Relaxed surfaces of Si2BP (I-42d)

Miller indices refer to the conventional cell with roughly a = 5.0 Å, c = 9.9 Å. A slab's termination, or an adsorbate's site, needn't be the most stable one. Unless it was free, the lattice is the bulk crystal's, which may come from another functional.

A (001) slab (12 B, 12 P and 24 Si atoms), relaxed in r2SCAN with the first 16 atoms held:
48
Lattice="7.0233 0 0 0 7.0233 0 0 0 27.2803" pbc="T T F"
P 0 0 11.791
B 3.512 0 11.791
B 0 3.512 11.791
P 3.512 3.512 11.791
Si 5.096 0.172 13.024
Si 5.439 3.34 13.024
Si 1.584 3.683 13.024
Si 1.927 6.852 13.024
P 1.756 1.756 14.257
B 5.267 1.756 14.257
B 1.756 5.267 14.257
P 5.267 5.267 14.257
Si 6.852 1.584 15.489
Si 3.683 1.927 15.489
Si 3.34 5.096 15.489
Si 0.172 5.439 15.489
P 3.552 0.757 6.765
P 6.98 2.756 6.765
B 6.995 0.905 7.33
B 3.537 2.608 7.327
Si 5.324 0.007 8.046
Si 5.207 3.504 8.046
Si 1.733 0.304 8.063
Si 1.777 3.208 8.063
P 1.755 5.267 9.142
B 5.267 5.268 9.141
B 1.755 1.756 9.474
P 5.267 1.756 9.502
Si 6.855 5.113 10.462
Si 3.679 5.423 10.462
Si 3.331 1.588 10.645
Si 0.178 1.923 10.645
B 7.017 0.005 16.688
B 3.504 3.515 16.688
P 0.003 3.505 16.76
P 3.515 7.017 16.76
Si 1.525 0.142 17.956
Si 1.98 3.329 17.968
Si 5.037 3.649 17.956
Si 5.492 6.843 17.967
B 1.734 1.755 19.205
P 5.329 1.755 19.242
P 1.818 5.268 19.239
B 5.246 5.266 19.201
Si 3.355 0.892 19.924
Si 6.867 4.404 19.92
Si 0.184 2.167 20.543
Si 3.697 5.675 20.543
